Relaxed structures: Ag(111) on Ti-ended Ti2SnC(0001) (211 MAX structure)

The metal film is strained to fit the substrate, and the learned potential PET-MAD placed it. DFT then relaxed the substrate's upper half and the film's two nearest planes, with the rest of the film rigid.

The substrate's slab alone (14 C, 14 Sn and 28 Ti atoms), relaxed in r2SCAN+rVV10:
56
Lattice="-1.5781 8.1998 0 -6.3122 -5.4666 0 0 0 32.4105" pbc="T T F"
Sn -6.307 -3.648 5.5
Sn -4.729 -0.914 5.5
Sn -1.573 -0.914 5.5
Sn -6.307 1.819 5.5
Sn -3.151 1.819 5.5
Sn -4.729 4.552 5.5
Sn -1.573 4.552 5.5
Ti -6.312 -1.822 7.999
Ti -3.156 -1.822 7.999
Ti -4.734 0.911 7.999
Ti -1.578 0.911 7.999
Ti -6.312 3.644 7.999
Ti -3.156 3.644 7.999
Ti -1.578 6.378 7.999
C -4.734 -2.733 9.098
C -6.312 0 9.098
C -3.156 0 9.098
C 0 0 9.098
C -4.734 2.733 9.098
C -1.578 2.733 9.098
C -3.156 5.467 9.098
Ti -6.312 -3.644 10.214
Ti -4.734 -0.911 10.214
Ti -1.578 -0.911 10.214
Ti -6.312 1.822 10.214
Ti -3.156 1.822 10.214
Ti -4.734 4.555 10.214
Ti -1.578 4.555 10.214
Sn -6.312 -1.822 12.525
Sn -3.156 -1.822 12.525
Sn -4.734 0.911 12.525
Sn -1.578 0.911 12.525
Sn -6.312 3.644 12.525
Sn -3.156 3.644 12.525
Sn -1.578 6.378 12.525
Ti -6.312 -3.645 14.842
Ti -4.734 -0.912 14.842
Ti -1.578 -0.912 14.842
Ti -6.312 1.822 14.842
Ti -3.156 1.822 14.842
Ti -4.734 4.555 14.842
Ti -1.578 4.555 14.842
C -4.734 -2.733 15.992
C -6.312 0 15.992
C -3.156 0 15.992
C 0 0 15.992
C -4.734 2.733 15.992
C -1.578 2.733 15.992
C -3.156 5.466 15.992
Ti -6.312 -1.822 17.037
Ti -3.156 -1.822 17.037
Ti -4.734 0.911 17.037
Ti -1.578 0.911 17.037
Ti -6.312 3.644 17.037
Ti -3.156 3.644 17.037
Ti -1.578 6.377 17.037

The strained film alone (36 Ag atoms), relaxed in r2SCAN+rVV10:
36
Lattice="-1.5781 8.1998 0 -6.3122 -5.4666 0 0 0 32.4105" pbc="T T F"
Ag -6.467 -2.864 19.177
Ag -4.363 -1.042 19.177
Ag -6.993 -0.13 19.177
Ag -2.259 0.781 19.177
Ag -4.889 1.692 19.177
Ag -7.519 2.603 19.177
Ag -2.785 3.514 19.177
Ag -5.415 4.425 19.177
Ag -3.311 6.247 19.177
Ag -4.891 -2.566 21.601
Ag -2.787 -0.744 21.601
Ag -5.417 0.167 21.601
Ag -0.683 1.078 21.601
Ag -3.313 1.99 21.601
Ag -5.943 2.901 21.601
Ag -1.209 3.812 21.601
Ag -3.839 4.723 21.601
Ag -1.735 6.545 21.601
Ag -5.416 -4.088 24.009
Ag -3.312 -2.266 24.009
Ag -5.942 -1.355 24.009
Ag -1.208 -0.444 24.009
Ag -3.838 0.467 24.009
Ag -6.468 1.378 24.009
Ag -1.734 2.29 24.009
Ag -4.364 3.201 24.009
Ag -2.26 5.023 24.009
Ag -6.468 -2.873 26.362
Ag -4.364 -1.051 26.362
Ag -6.994 -0.14 26.362
Ag -2.26 0.771 26.362
Ag -4.89 1.682 26.362
Ag -7.52 2.593 26.362
Ag -2.786 3.504 26.362
Ag -5.416 4.415 26.362
Ag -3.312 6.238 26.362
